Relaxed surfaces of Hf3Os2BiAg (I4/mmm)

Miller indices refer to the conventional cell with roughly a = 4.6 Å, c = 26.9 Å. A slab's termination, or an adsorbate's site, needn't be the most stable one. Unless it was free, the lattice is the bulk crystal's, which may come from another functional.

A (001) slab (2 Ag, 2 Bi, 6 Hf and 4 Os atoms), relaxed in r2SCAN:
14
Lattice="4.5012 0 0 0 4.5012 0 0 0 26.1511" pbc="T T F"
Bi 0 0 7.421
Ag 2.251 2.251 7.751
Hf 2.251 0 9.768
Hf 0 2.251 9.768
Os 0 0 11.41
Os 2.251 2.251 11.39
Hf 2.251 0 13.076
Hf 0 2.251 13.076
Os 0 0 14.741
Os 2.251 2.251 14.762
Hf 2.251 0 16.383
Hf 0 2.251 16.383
Ag 2.251 2.251 18.4
Bi 0 0 18.73

A (001) slab with H added as an adsorbate (4 Ag, 4 Bi, 1 H, 12 Hf and 8 Os atoms), relaxed in r2SCAN with the first 16 atoms held:
29
Lattice="4.5012 4.5012 0 -4.5012 4.5012 0 0 0 26.1511" pbc="T T F"
Bi 0 0 6.171
Bi 0 4.501 6.171
Ag -2.251 2.251 6.501
Ag 2.251 2.251 6.501
Hf 0 2.251 8.518
Hf -2.251 4.501 8.518
Hf 2.251 4.501 8.518
Hf 0 6.752 8.518
Os -2.251 2.251 10.14
Os 2.251 2.251 10.14
Os 0 0 10.16
Os 0 4.501 10.16
Hf 0 2.251 11.826
Hf -2.251 4.501 11.826
Hf 2.251 4.501 11.826
Hf 0 6.752 11.826
Os 0.001 0.001 13.487
Os 2.253 2.253 13.504
Os -0.001 4.5 13.491
Os 2.246 6.747 13.503
Hf -0.008 2.272 15.149
Hf -2.229 4.493 15.149
Hf 2.25 4.498 15.134
Hf -0.004 6.752 15.134
H -1.178 3.323 16.426
Ag 2.25 2.25 17.144
Ag 2.138 6.64 17.218
Bi 0 0 17.523
Bi 0.176 4.677 17.627

A (001) slab with H added as an adsorbate (4 Ag, 4 Bi, 1 H, 12 Hf and 8 Os atoms), relaxed in r2SCAN with the first 16 atoms held:
29
Lattice="4.5012 4.5012 0 -4.5012 4.5012 0 0 0 26.1511" pbc="T T F"
Bi 0 0 6.171
Bi 0 4.501 6.171
Ag -2.251 2.251 6.501
Ag 2.251 2.251 6.501
Hf 0 2.251 8.518
Hf -2.251 4.501 8.518
Hf 2.251 4.501 8.518
Hf 0 6.752 8.518
Os -2.251 2.251 10.14
Os 2.251 2.251 10.14
Os 0 0 10.16
Os 0 4.501 10.16
Hf 0 2.251 11.826
Hf -2.251 4.501 11.826
Hf 2.251 4.501 11.826
Hf 0 6.752 11.826
Os 0 0.003 13.499
Os -2.251 2.251 13.493
Os 2.246 2.251 13.529
Os 0 4.499 13.499
Hf -2.23 4.478 15.132
Hf 2.271 4.525 15.132
Hf 0.011 6.752 15.132
Hf -0.014 2.251 15.162
H 0.612 2.251 17.093
Ag -2.113 6.752 17.103
Ag 2.208 6.752 17.156
Bi -0.11 4.618 17.563
Bi -0.11 8.886 17.563
